Relaxed surfaces of TaMoN2 (Pmmn)

Miller indices refer to the conventional cell with roughly a = 2.9 Å, b = 5.6 Å, c = 5.0 Å. A slab's termination, or an adsorbate's site, needn't be the most stable one. Unless it was free, the lattice is the bulk crystal's, which may come from another functional.

A (001) slab (6 Mo, 12 N and 6 Ta atoms), relaxed in r2SCAN:
24
Lattice="2.9352 0 0 0 5.5806 0 0 0 29.1847" pbc="T T F"
Mo 2.201 4.185 7.658
N 0.734 0.005 8.325
N 0.734 2.785 8.325
Ta 2.201 1.395 9.052
Ta 0.734 4.185 9.986
N 2.201 0 10.83
N 2.201 2.791 10.83
Mo 0.734 1.395 11.609
Mo 2.201 4.185 12.521
N 0.734 0.011 13.34
N 0.734 2.779 13.34
Ta 2.201 1.395 14.18
Ta 0.734 4.185 15.005
N 2.201 2.802 15.845
N 2.201 5.569 15.845
Mo 0.734 1.395 16.664
Mo 2.201 4.185 17.576
N 0.734 0 18.354
N 0.734 2.79 18.354
Ta 2.201 1.395 19.199
Ta 0.734 4.185 20.133
N 2.201 2.795 20.86
N 2.201 5.576 20.86
Mo 0.734 1.395 21.527

A (012) slab (10 Mo, 20 N and 10 Ta atoms), relaxed in r2SCAN:
40
Lattice="2.9352 0 0 0 12.2499 0 0 0 26.3719" pbc="T T F"
N 0.734 2.113 7.69
Ta 0.734 4.015 8.47
N 2.201 5.541 8.529
Mo 2.201 10.085 8.517
N 0.734 11.69 8.594
Ta 2.201 1.148 8.698
Mo 0.734 7.229 8.832
N 0.734 9.17 9.748
N 2.201 3.115 9.818
Mo 2.201 5.063 10.702
Ta 0.734 11.163 10.667
N 2.201 0.522 10.898
N 0.734 6.659 10.906
Mo 0.734 2.124 11.043
Ta 2.201 8.27 11.068
N 2.201 10.224 12.027
N 0.734 4.101 12.059
Ta 0.734 6.069 12.99
Mo 2.201 12.188 13.003
N 0.734 1.557 13.183
N 2.201 7.689 13.189
Ta 2.201 3.177 13.382
Mo 0.734 9.308 13.369
N 2.201 5.145 14.313
N 0.734 11.272 14.345
Ta 0.734 0.975 15.304
Mo 2.201 7.121 15.329
N 2.201 2.587 15.466
N 0.734 8.723 15.474
Mo 0.734 4.183 15.67
Ta 2.201 10.332 15.705
N 2.201 0.076 16.624
N 0.734 6.131 16.553
Mo 2.201 2.016 17.539
Ta 0.734 8.098 17.674
N 0.734 3.705 17.843
N 2.201 9.806 17.778
Ta 2.201 5.23 17.902
Mo 0.734 11.41 17.855
N 2.201 7.132 18.682

A (103) slab (14 Mo, 28 N and 14 Ta atoms), relaxed in r2SCAN:
56
Lattice="5.5806 0 0 0 10.15 0 0 0 25.1027" pbc="T T F"
N 2.801 8.784 7.459
N 5.57 8.784 7.459
Ta 4.185 7.333 7.596
Mo 1.395 0.113 7.711
N 0.004 1.243 8.917
N 2.786 1.243 8.917
N 2.832 6.388 8.94
N 5.539 6.388 8.94
Ta 1.395 7.921 8.912
Ta 4.185 9.78 8.878
Mo 1.395 2.917 9.058
Mo 4.185 4.746 9.076
Ta 4.185 2.16 10.225
Mo 1.395 5.415 10.306
Ta 1.395 0.423 10.357
N 0.006 3.821 10.402
N 2.784 3.821 10.402
Mo 4.185 7.234 10.366
N 0.003 8.879 10.407
N 2.788 8.879 10.407
N 2.792 1.285 11.813
N 5.579 1.285 11.813
Ta 1.395 2.966 11.824
N 0.001 6.366 11.833
N 2.789 6.366 11.833
Mo 4.185 9.755 11.798
Ta 4.185 4.653 11.865
Mo 1.395 8.054 11.864
Mo 4.185 2.132 13.239
Ta 1.395 5.533 13.237
Mo 1.395 0.431 13.305
N 2.792 3.819 13.27
N 5.579 3.819 13.27
Ta 4.185 7.219 13.278
N 0.001 8.901 13.289
N 2.789 8.901 13.289
N 2.793 1.306 14.696
N 5.578 1.306 14.696
Mo 1.395 2.951 14.736
N 2.797 6.365 14.701
N 5.574 6.365 14.701
Ta 4.185 9.763 14.746
Mo 4.185 4.77 14.797
Ta 1.395 8.025 14.878
Mo 1.395 5.439 16.026
Mo 4.185 7.268 16.044
Ta 1.395 0.405 16.225
Ta 4.185 2.265 16.191
N 0.042 3.798 16.163
N 2.748 3.798 16.163
N 2.794 8.942 16.185
N 5.576 8.942 16.185
Mo 4.185 10.072 17.392
Ta 1.395 2.853 17.507
N 0.011 1.401 17.644
N 2.78 1.401 17.644

A (101) slab (10 Mo, 20 N and 10 Ta atoms), relaxed in r2SCAN:
40
Lattice="5.5806 0 0 0 5.8396 0 0 0 26.7509" pbc="T T F"
Ta 4.185 4.361 7.604
Mo 4.185 1.463 7.688
N 2.816 2.933 8.333
N 5.555 2.933 8.333
N 2.791 5.776 8.321
N 5.58 5.776 8.321
Mo 1.395 1.415 9.116
Ta 1.395 4.346 9.053
Mo 4.185 2.935 10.03
Ta 4.185 5.812 10.01
N 2.806 1.451 10.883
N 5.565 1.451 10.883
N 0.012 4.365 10.86
N 2.778 4.365 10.86
Ta 1.395 0.018 11.643
Mo 1.395 2.913 11.661
Mo 4.185 4.404 12.545
Ta 4.185 1.455 12.554
N 0.009 0.018 13.372
N 2.781 0.018 13.372
N 2.799 2.933 13.379
N 5.572 2.933 13.379
Ta 1.395 1.495 14.197
Mo 1.395 4.386 14.206
Mo 4.185 0.038 15.09
Ta 4.185 2.933 15.108
N 0.016 1.499 15.868
N 2.774 1.499 15.868
N 2.802 4.425 15.891
N 5.569 4.425 15.891
Mo 1.395 0.016 16.721
Ta 1.395 2.978 16.741
Mo 4.185 1.535 17.634
Ta 4.185 4.445 17.698
N 0.026 0.018 18.418
N 2.764 0.018 18.418
N 0.001 3.015 18.43
N 2.79 3.015 18.43
Mo 1.395 1.488 19.063
Ta 1.395 4.429 19.147
